Relaxed crystal structures

Ti3MoN5 (Cm), relaxed in r2SCAN:
{"group": "Cm", "cell": {"a": 9.357, "b": 4.126, "c": 6.622, "beta": 134.4}, "sites": [["Mo", "2a", 0.4, 0, 0.2], ["Ti", "2a", 0.6126, 0, 0.8324], ["Ti", "2a", 0.2247, 0, 0.6323], ["Ti", "2a", 0.7968, 0, 0.4097], ["N", "2a", 0.5082, 0, 0.0174], ["N", "2a", 0.1039, 0, 0.7979], ["N", "2a", 0.9062, 0, 0.2207], ["N", "2a", 0.3153, 0, 0.4305], ["N", "2a", 0.6982, 0, 0.6062]]}

MnTiN2 (R-3m), relaxed in r2SCAN:
{"group": "R-3m", "cell": {"a": 2.991, "c": 29.455}, "sites": [["Ti", "6c", 0, 0, 0.1254], ["Mn", "6c", 0, 0, 0.3741], ["N", "3a", 0, 0, 0], ["N", "3b", 0, 0, 0.5], ["N", "6c", 0, 0, 0.2484]]}

MnTi2N3 (P-3m1), relaxed in r2SCAN:
{"group": "P-3m1", "cell": {"a": 2.993, "c": 14.701}, "sites": [["Mn", "2d", "1/3", "2/3", 0.0817], ["Ti", "2c", 0, 0, 0.2512], ["Ti", "2d", "1/3", "2/3", 0.5838], ["N", "1a", 0, 0, 0], ["N", "2d", "1/3", "2/3", 0.8294], ["N", "2d", "1/3", "2/3", 0.3337], ["N", "1b", 0, 0, 0.5]]}

MnTiN2 (P-3m1), relaxed in r2SCAN:
{"group": "P-3m1", "cell": {"a": 2.995, "c": 14.742}, "sites": [["Mn", "1a", 0, 0, 0], ["Mn", "2d", "1/3", "2/3", 0.8371], ["Ti", "2d", "1/3", "2/3", 0.3335], ["Ti", "1b", 0, 0, 0.5], ["N", "2d", "1/3", "2/3", 0.0785], ["N", "2c", 0, 0, 0.2563], ["N", "2d", "1/3", "2/3", 0.583]]}

Mn2Ti7N9 (Fm-3m), relaxed in r2SCAN:
{"group": "Fm-3m", "cell": {"a": 12.741}, "sites": [["Mn", "24e", 0.1627, 0, 0], ["Ti", "4b", 0.5, 0.5, 0.5], ["Ti", "32f", 0.1667, 0.1667, 0.1667], ["Ti", "48i", 0.5, 0.1651, 0.1651], ["N", "4a", 0, 0, 0], ["N", "48h", 0, 0.1703, 0.1703], ["N", "24e", 0.3344, 0, 0], ["N", "32f", 0.3332, 0.3332, 0.3332]]}

MnTi2N3 (I4/mmm), relaxed in r2SCAN:
{"group": "I4/mmm", "cell": {"a": 2.981, "c": 38.284}, "sites": [["Mn", "2a", 0, 0, 0], ["Mn", "4e", 0, 0, 0.445], ["Ti", "4e", 0, 0, 0.1113], ["Ti", "4e", 0, 0, 0.2217], ["Ti", "4e", 0, 0, 0.3328], ["N", "2b", 0, 0, 0.5], ["N", "4e", 0, 0, 0.0566], ["N", "4e", 0, 0, 0.1667], ["N", "4e", 0, 0, 0.2774], ["N", "4e", 0, 0, 0.3887]]}

MnTi2N3 (Cm), relaxed in r2SCAN:
{"group": "Cm", "cell": {"a": 5.231, "b": 3.025, "c": 15.386, "beta": 96.48}, "sites": [["Mn", "2a", 0, 0, 0], ["Mn", "2a", 0.307, 0, 0.826], ["Ti", "2a", 0.1439, 0, 0.3557], ["Ti", "2a", 0.5292, 0, 0.5128], ["Ti", "2a", 0.7548, 0, 0.1882], ["Ti", "2a", 0.9208, 0, 0.6719], ["N", "2a", 0.0687, 0, 0.128], ["N", "2a", 0.2233, 0, 0.5933], ["N", "2a", 0.3249, 0, 0.9528], ["N", "2a", 0.451, 0, 0.2767], ["N", "2a", 0.6096, 0, 0.7501], ["N", "2a", 0.837, 0, 0.4335]]}
